Relaxed crystal structures

HfW2O2Se4 (P-3m1), relaxed in r2SCAN+rVV10:
{"group": "P-3m1", "cell": {"a": 3.273, "c": 17.773}, "sites": [["Hf", "1a", 0, 0, 0], ["O", "2d", "1/3", "2/3", 0.0526], ["Se", "2d", "2/3", "1/3", 0.2198], ["W", "2d", "1/3", "2/3", 0.314], ["Se", "2d", "2/3", "1/3", 0.4084]]}

Hf3W5Se10Cl6F6 (Amm2), relaxed in r2SCAN+rVV10:
{"group": "Amm2", "cell": {"a": 14.528, "b": 16.759, "c": 5.75}, "sites": [["W", "2a", 0, 0, 0], ["W", "4d", 0, 0.2, -0.0017], ["W", "4d", 0, 0.3999, -0.0006], ["Se", "4c", 0.1138, 0, 0.3344], ["Se", "8f", 0.1138, 0.2001, 0.3318], ["Se", "8f", 0.1138, 0.4001, 0.3335], ["Hf", "2b", 0.5, 0, 0.0993], ["Hf", "4e", 0.5, 0.3314, 0.0985], ["F", "4e", 0.5, 0.074, 0.3787], ["F", "4e", 0.5, 0.2297, 0.2901], ["F", "4e", 0.5, 0.4008, 0.3895], ["Cl", "4c", 0.3399, 0, 0.0514], ["Cl", "8f", 0.3385, 0.3307, 0.1041]]}

HfSe2Cl2 (C2/m), relaxed in r2SCAN+rVV10:
{"group": "C2/m", "cell": {"a": 6.406, "b": 12.117, "c": 6.784, "beta": 112}, "sites": [["Hf", "4g", 0, 0.1446, 0], ["Se", "4i", 0.3497, 0, 0.1235], ["Se", "4i", 0.1385, 0, 0.3397], ["Cl", "8j", 0.2775, 0.2831, 0.2339]]}

HfWSe4Cl2 (C2), relaxed in r2SCAN+rVV10:
{"group": "C2", "cell": {"a": 6.534, "b": 11.753, "c": 19.929, "beta": 97.56}, "sites": [["W", "2a", 0, 0, 0], ["W", "2a", 0, 0.5004, 0], ["W", "4c", 0.2505, 0.2497, -0.0001], ["Se", "4c", 0.0339, 0.1659, 0.0837], ["Se", "4c", 0.5339, 0.1655, 0.0842], ["Se", "4c", 0.2825, 0.4151, 0.0835], ["Se", "4c", 0.7842, 0.4156, 0.0837], ["Hf", "4c", 0.1352, 0.1398, 0.3406], ["Hf", "4c", 0.1351, 0.8473, 0.3405], ["Se", "4c", 0.4494, -0.0064, 0.3806], ["Se", "4c", 0.8215, -0.0063, 0.3], ["Se", "4c", 0.1849, -0.0064, 0.4487], ["Se", "4c", 0.0896, -0.0069, 0.2333], ["Cl", "4c", 0.3517, 0.2785, 0.4155], ["Cl", "4c", 0.3518, 0.7088, 0.4154], ["Cl", "4c", 0.9185, 0.2783, 0.2646], ["Cl", "4c", 0.9178, 0.7088, 0.2648]]}

HfSe2I2 (C2/m), relaxed in r2SCAN+rVV10:
{"group": "C2/m", "cell": {"a": 7.261, "b": 12.678, "c": 7.493, "beta": 110.65}, "sites": [["Hf", "4g", 0, 0.1353, 0], ["Se", "4i", 0.3093, 0, 0.11], ["Se", "4i", 0.1206, 0, 0.3063], ["I", "8j", 0.2626, 0.2943, 0.2419]]}
